Relaxed surfaces of Rb2PtI6 (Fm-3m)

Miller indices refer to the conventional cell with roughly a = 11.1 Å. A slab's termination, or an adsorbate's site, needn't be the most stable one. Unless it was free, the lattice is the bulk crystal's, which may come from another functional.

A (111) slab (12 I, 2 Pt and 4 Rb atoms), relaxed in r2SCAN+rVV10:
18
Lattice="7.8804 0 0 -3.9402 6.8246 0 0 0 25.5514" pbc="T T F"
I 0 2.201 7.979
I -2.034 5.724 7.979
I 2.034 5.724 7.979
Rb 3.94 2.275 8.204
Pt 0 0 9.515
I 1.883 1.087 11.102
I 5.998 1.087 11.102
Rb 0 4.55 11.118
I 3.94 4.651 11.102
Rb 0 0 14.434
I -1.883 3.463 14.449
I 1.883 3.463 14.449
I 0 6.724 14.449
Pt 0 4.55 16.036
Rb 3.94 2.275 17.348
I 0 2.348 17.573
I -1.906 5.65 17.573
I 1.906 5.65 17.573

A (331) slab (24 I, 4 Pt and 8 Rb atoms), relaxed in r2SCAN+rVV10:
36
Lattice="7.8804 0 0 3.9402 17.1749 0 0 0 27.2676" pbc="T T F"
I 1.92 1.446 7.921
I 5.96 1.446 7.921
I 7.88 4.484 9.139
Rb 3.94 4.427 9.37
Pt 7.88 1.864 9.74
I 3.94 16.42 10.367
Rb 7.88 16.619 10.466
I 2.034 7.669 10.599
I 5.847 7.669 10.599
I 1.871 2.309 11.638
I 6.01 2.309 11.638
I 3.94 10.747 11.75
Rb 7.88 10.655 11.997
Pt 3.94 8.144 12.428
I 6.008 14.024 12.947
I 9.753 14.024 12.947
Rb 7.88 5.408 13.043
I 3.94 5.535 13.062
Rb 7.88 0.016 14.225
I 7.88 17.064 14.205
I 2.068 8.575 14.321
I 5.813 8.575 14.321
Pt 7.88 14.455 14.84
Rb 3.94 11.943 15.271
I 7.88 11.852 15.518
I 1.871 3.114 15.629
I 6.01 3.114 15.629
I 5.974 14.929 16.669
I 9.787 14.929 16.669
Rb 3.94 5.98 16.802
I 7.88 6.179 16.9
Pt 7.88 3.56 17.527
Rb 3.94 0.997 17.898
I 7.88 0.94 18.129
I 1.92 3.978 19.347
I 5.96 3.978 19.347

A (110) slab (18 I, 3 Pt and 6 Rb atoms), relaxed in r2SCAN+rVV10:
27
Lattice="7.8804 0 0 0 11.1445 0 0 0 27.5791" pbc="T T F"
I 1.92 0 7.955
I 5.96 0 7.955
Pt 0 0 9.822
I 0 2.692 9.838
I 0 8.452 9.838
Rb 3.94 2.545 10.005
Rb 3.94 8.599 10.005
I 1.87 0 11.77
I 6.01 0 11.77
I 2.054 5.572 11.872
I 5.827 5.572 11.872
Rb 0 2.79 13.79
I 3.94 2.888 13.79
Pt 3.94 5.572 13.79
I 3.94 8.256 13.79
Rb 0 8.354 13.79
I 2.054 5.572 15.707
I 5.827 5.572 15.707
I 1.87 0 15.809
I 6.01 0 15.809
Rb 3.94 2.545 17.575
Rb 3.94 8.599 17.575
I 0 2.692 17.742
I 0 8.452 17.742
Pt 0 0 17.758
I 1.92 0 19.624
I 5.96 0 19.624

A (211) slab (30 I, 5 Pt and 10 Rb atoms), relaxed in r2SCAN+rVV10:
45
Lattice="7.8804 0 0 0 19.3029 0 0 0 29.5492" pbc="T T F"
I 0 1.412 7.833
Rb 3.94 1.192 8.224
I 1.886 17.616 9.12
I 5.994 17.616 9.12
Pt 0 19.267 10.108
I 3.94 14.378 10.293
Rb 0 14.507 10.537
I 1.881 1.56 11.182
I 5.999 1.56 11.182
I 2.034 11.297 11.454
I 5.846 11.297 11.454
I 0 17.846 12.391
Pt 3.94 12.861 12.509
Rb 3.94 17.689 12.461
I 0 8.094 12.662
Rb 3.94 8.155 12.859
I 1.894 4.942 13.576
I 5.987 4.942 13.576
I 2.055 14.435 13.615
I 5.826 14.435 13.615
Rb 0 1.678 14.683
I 3.94 1.496 14.793
Pt 0 6.434 14.775
I 3.94 11.373 14.756
Rb 0 11.191 14.866
I 2.055 17.737 15.935
I 5.826 17.737 15.935
I 1.894 7.926 15.973
I 5.987 7.926 15.973
Rb 3.94 4.714 16.69
I 0 4.775 16.887
Pt 3.94 0.008 17.041
Rb 3.94 14.483 17.088
I 0 14.325 17.158
I 2.034 1.572 18.096
I 5.846 1.572 18.096
I 1.881 11.309 18.367
I 5.999 11.309 18.367
Rb 0 17.664 19.012
I 3.94 17.794 19.257
Pt 0 12.905 19.442
I 1.886 14.555 20.429
I 5.994 14.555 20.429
Rb 3.94 11.677 21.325
I 0 11.457 21.716

A (311) slab (24 I, 4 Pt and 8 Rb atoms), relaxed in r2SCAN+rVV10:
36
Lattice="7.8804 0 0 -3.9402 13.0681 0 0 0 31.0209" pbc="T T F"
I 0 1.028 7.893
Rb 3.94 0.87 8.325
I -2.056 11.244 9.664
I 2.056 11.244 9.664
Pt 3.94 13.034 10.373
I 1.879 1.715 11.18
I 6.001 1.715 11.18
I 0 8.282 11.402
Rb 3.94 8.418 11.617
I 3.94 12.004 12.856
I 1.911 5.425 13.033
I 5.97 5.425 13.033
Rb 0 11.892 12.964
Pt 0 7.132 13.829
Rb 0 2.429 14.647
I -1.885 8.859 14.675
I 1.885 8.859 14.675
I 3.94 2.323 14.754
I 0 5.993 16.267
I -1.885 12.525 16.346
I 1.885 12.525 16.346
Rb 3.94 5.887 16.374
Pt 3.94 1.184 17.192
I 2.03 2.891 17.988
I 5.851 2.891 17.988
Rb 0 9.492 18.057
I 3.94 9.381 18.165
Rb 3.94 12.966 19.404
I 3.94 0.034 19.619
I 2.061 6.601 19.841
I 5.82 6.601 19.841
Pt 3.94 8.35 20.648
I -2.056 10.14 21.357
I 2.056 10.14 21.357
Rb 0 7.446 22.696
I 3.94 7.288 23.128

A (210) slab (30 I, 5 Pt and 10 Rb atoms), relaxed in r2SCAN+rVV10 with the first 23 atoms held:
45
Lattice="11.1445 0 0 -5.5723 12.46 0 0 0 30.6731" pbc="T T F"
I 2.886 4.984 12.845
Pt 5.572 4.984 12.845
I 8.258 4.984 12.845
I 5.572 11.259 12.755
I 0 11.169 12.934
I 5.572 7.387 14.046
Rb 2.786 1.246 14.091
Rb 8.358 1.246 14.091
I 0 7.565 14.135
I 5.572 3.783 15.247
I -2.686 9.968 15.337
Pt 0 9.968 15.337
I 2.686 9.968 15.337
I 0 3.693 15.426
I 0 12.371 16.538
I 0 0.089 16.627
Rb -2.786 6.23 16.583
Rb 2.786 6.23 16.583
I 0 8.767 17.739
Pt 0 2.492 17.829
I 2.686 2.492 17.829
I 8.458 2.492 17.829
I 5.572 8.677 17.918
I -0.162 1.172 7.935
I 5.537 9.993 9.153
Rb 8.306 3.344 9.465
I -2.949 12.445 10.298
Pt 5.512 12.415 10.314
I 5.62 6.168 10.418
I 2.81 12.312 10.395
I -0.048 2.352 11.557
I 5.536 2.555 11.697
Rb -3.009 8.889 11.745
Rb 3.005 8.761 11.768
Rb 3.009 11.047 18.928
Rb -3.005 11.175 18.905
I 0.036 4.921 18.976
I 5.621 5.124 19.116
I -0.047 1.308 20.255
I -2.81 7.624 20.278
I 2.949 7.491 20.375
Pt 5.633 7.521 20.359
Rb 8.411 4.132 21.208
I 5.608 9.943 21.52
I 5.734 6.304 22.738

A (100) slab (18 I, 3 Pt and 6 Rb atoms), relaxed in r2SCAN+rVV10:
27
Lattice="7.8804 0 0 0 7.8804 0 0 0 32.6168" pbc="T T F"
I 3.94 3.94 7.973
Rb 3.94 0 8.431
I 2.024 2.053 10.723
I 5.856 2.053 10.723
Pt 3.94 3.94 10.672
I 2.024 5.827 10.723
I 5.856 5.827 10.723
I 3.94 3.94 13.36
Rb 3.94 0 13.5
Rb 0 3.94 13.503
I 0 0 13.623
Pt 0 0 16.308
I 1.899 1.899 16.308
I 5.981 1.899 16.308
I 1.899 5.981 16.308
I 5.981 5.981 16.308
I 0 0 18.994
Rb 3.94 0 19.117
Rb 0 3.94 19.113
I 3.94 3.94 19.257
I 2.024 2.053 21.894
I 5.856 2.053 21.894
Pt 3.94 3.94 21.945
I 2.024 5.827 21.894
I 5.856 5.827 21.894
Rb 3.94 0 24.186
I 3.94 3.94 24.644

A (311) slab (24 I, 4 Pt and 8 Rb atoms), relaxed in r2SCAN+rVV10:
36
Lattice="7.8804 0 0 -3.9402 13.0681 0 0 0 30.84" pbc="T T F"
I 0 1.145 8.035
I -2.048 11.333 9.679
I 2.048 11.333 9.679
Rb 0 4.363 9.876
Pt 3.94 13.064 10.452
I 0 8.123 11.096
I 1.933 1.691 11.278
I 5.948 1.691 11.278
Rb 3.94 8.607 11.37
Rb 0 11.913 12.844
I 1.937 5.376 12.864
I 5.944 5.376 12.864
I 3.94 11.986 12.938
Pt 0 7.096 13.599
I -1.864 8.85 14.404
I 1.864 8.85 14.404
Rb 0 2.343 14.583
I 3.94 2.301 14.788
I 0 6.015 16.052
Rb 3.94 5.973 16.257
I -1.864 12.534 16.436
I 1.864 12.534 16.436
Pt 3.94 1.22 17.241
I 3.94 9.399 17.902
I 2.003 2.94 17.976
I 5.877 2.94 17.976
Rb 0 9.471 17.996
Rb 3.94 12.777 19.47
I 2.008 6.625 19.562
I 5.873 6.625 19.562
I 3.94 0.193 19.744
Pt 3.94 8.32 20.388
Rb 3.94 3.953 20.964
I -2.048 10.051 21.161
I 2.048 10.051 21.161
I 3.94 7.171 22.805

A (111) slab (18 I, 3 Pt and 6 Rb atoms), relaxed in r2SCAN+rVV10 with the first 9 atoms held:
27
Lattice="7.8804 0 0 -3.9402 6.8246 0 0 0 31.9857" pbc="T T F"
Rb 0 0 14.384
I -1.899 3.453 14.442
I 1.899 3.453 14.442
I 0 6.743 14.442
Pt 0 4.55 15.993
I 0 2.357 17.544
I -1.899 5.646 17.544
I 1.899 5.646 17.544
Rb 3.94 2.275 17.601
I 0 2.201 7.979
I -2.034 5.724 7.979
I 2.034 5.724 7.979
Rb 3.94 2.275 8.204
Pt 0 0 9.515
I 1.883 1.087 11.102
I 5.998 1.087 11.102
Rb 0 4.55 11.118
I 3.94 4.651 11.102
I 2.057 1.188 20.883
I 5.823 1.188 20.883
I 3.94 4.449 20.883
Rb 0 4.55 20.868
Pt 3.94 2.275 22.471
Rb 0 0 23.782
I 3.94 0.074 24.007
I 2.034 3.376 24.007
I 5.847 3.376 24.007
